Relaxed structures: Ir(111) on CdF2(111) (fluorite structure)

The metal film is strained to fit the substrate, and the learned potential PET-MAD placed it. DFT then relaxed the substrate's upper half and the film's two nearest planes, with the rest of the film rigid.

The substrate's slab alone (21 Cd and 42 F atoms), relaxed in r2SCAN+rVV10:
63
Lattice="-1.8966 9.8551 0 -7.5864 -6.57 0 0 0 27.8351" pbc="T T F"
F -7.589 -4.382 5.5
F -5.692 -1.097 5.5
F -1.899 -1.097 5.5
F -7.589 2.188 5.5
F -3.796 2.188 5.5
F -5.692 5.473 5.5
F -1.899 5.473 5.5
Cd -7.589 -2.193 6.283
Cd -3.795 -2.193 6.283
Cd -5.692 1.092 6.283
Cd -1.899 1.092 6.283
Cd -7.589 4.377 6.283
Cd -3.796 4.377 6.283
Cd -1.899 7.662 6.283
F -5.692 -3.287 7.06
F -7.588 -0.002 7.06
F -3.795 -0.002 7.06
F -0.002 -0.002 7.06
F -5.692 3.283 7.06
F -1.899 3.283 7.06
F -3.795 6.567 7.06
F -7.587 -2.191 8.609
F -3.794 -2.191 8.609
F -5.691 1.094 8.609
F -1.897 1.094 8.609
F -7.587 4.379 8.609
F -3.794 4.379 8.609
F -1.897 7.664 8.609
Cd -5.69 -3.285 9.387
Cd -7.586 0 9.387
Cd -3.793 0 9.387
Cd 0 0 9.387
Cd -5.69 3.285 9.387
Cd -1.897 3.285 9.387
Cd -3.793 6.57 9.387
F -7.587 -4.381 10.165
F -5.691 -1.096 10.165
F -1.897 -1.096 10.165
F -7.587 2.189 10.165
F -3.794 2.189 10.165
F -5.691 5.474 10.165
F -1.897 5.474 10.165
F -5.692 -3.287 11.714
F -7.589 -0.002 11.714
F -3.796 -0.002 11.714
F -0.002 -0.002 11.714
F -5.692 3.283 11.714
F -1.899 3.283 11.714
F -3.796 6.568 11.714
Cd -7.59 -4.383 12.49
Cd -5.693 -1.098 12.49
Cd -1.9 -1.098 12.49
Cd -7.59 2.187 12.49
Cd -3.796 2.187 12.49
Cd -5.693 5.472 12.49
Cd -1.9 5.472 12.49
F -7.59 -2.192 13.274
F -3.797 -2.192 13.274
F -5.693 1.093 13.274
F -1.9 1.093 13.274
F -7.59 4.378 13.274
F -3.797 4.378 13.274
F -1.9 7.662 13.274

The strained film alone (52 Ir atoms), relaxed in r2SCAN+rVV10:
52
Lattice="-1.8966 9.8551 0 -7.5864 -6.57 0 0 0 27.8351" pbc="T T F"
Ir -6.439 -4.448 15.689
Ir -4.835 -2.174 15.689
Ir -7.606 -1.921 15.689
Ir -0.458 -0.152 15.689
Ir -3.23 0.101 15.689
Ir -6.002 0.353 15.689
Ir -8.774 0.606 15.689
Ir -1.625 2.375 15.689
Ir -4.397 2.628 15.689
Ir -7.169 2.88 15.689
Ir -2.792 4.902 15.689
Ir -5.564 5.155 15.689
Ir -3.959 7.429 15.689
Ir -4.983 -3.773 17.829
Ir -7.755 -3.521 17.829
Ir -3.378 -1.499 17.829
Ir -6.15 -1.246 17.829
Ir -1.773 0.775 17.829
Ir -4.545 1.028 17.829
Ir -7.317 1.281 17.829
Ir -2.941 3.302 17.829
Ir -5.713 3.555 17.829
Ir -8.485 3.808 17.829
Ir -1.336 5.576 17.829
Ir -4.108 5.829 17.829
Ir -2.503 8.103 17.829
Ir -6.299 -2.846 19.985
Ir -1.922 -0.824 19.985
Ir -4.694 -0.572 19.985
Ir -7.466 -0.319 19.985
Ir -0.317 1.45 19.985
Ir -3.089 1.702 19.985
Ir -5.861 1.955 19.985
Ir -8.633 2.208 19.985
Ir -1.484 3.977 19.985
Ir -4.256 4.23 19.985
Ir -7.028 4.482 19.985
Ir -2.651 6.504 19.985
Ir -5.423 6.756 19.985
Ir -6.445 -4.446 22.199
Ir -4.84 -2.172 22.199
Ir -7.612 -1.919 22.199
Ir -0.463 -0.151 22.199
Ir -3.235 0.102 22.199
Ir -6.007 0.355 22.199
Ir -8.779 0.608 22.199
Ir -1.63 2.376 22.199
Ir -4.402 2.629 22.199
Ir -7.174 2.882 22.199
Ir -2.797 4.903 22.199
Ir -5.569 5.156 22.199
Ir -3.964 7.43 22.199
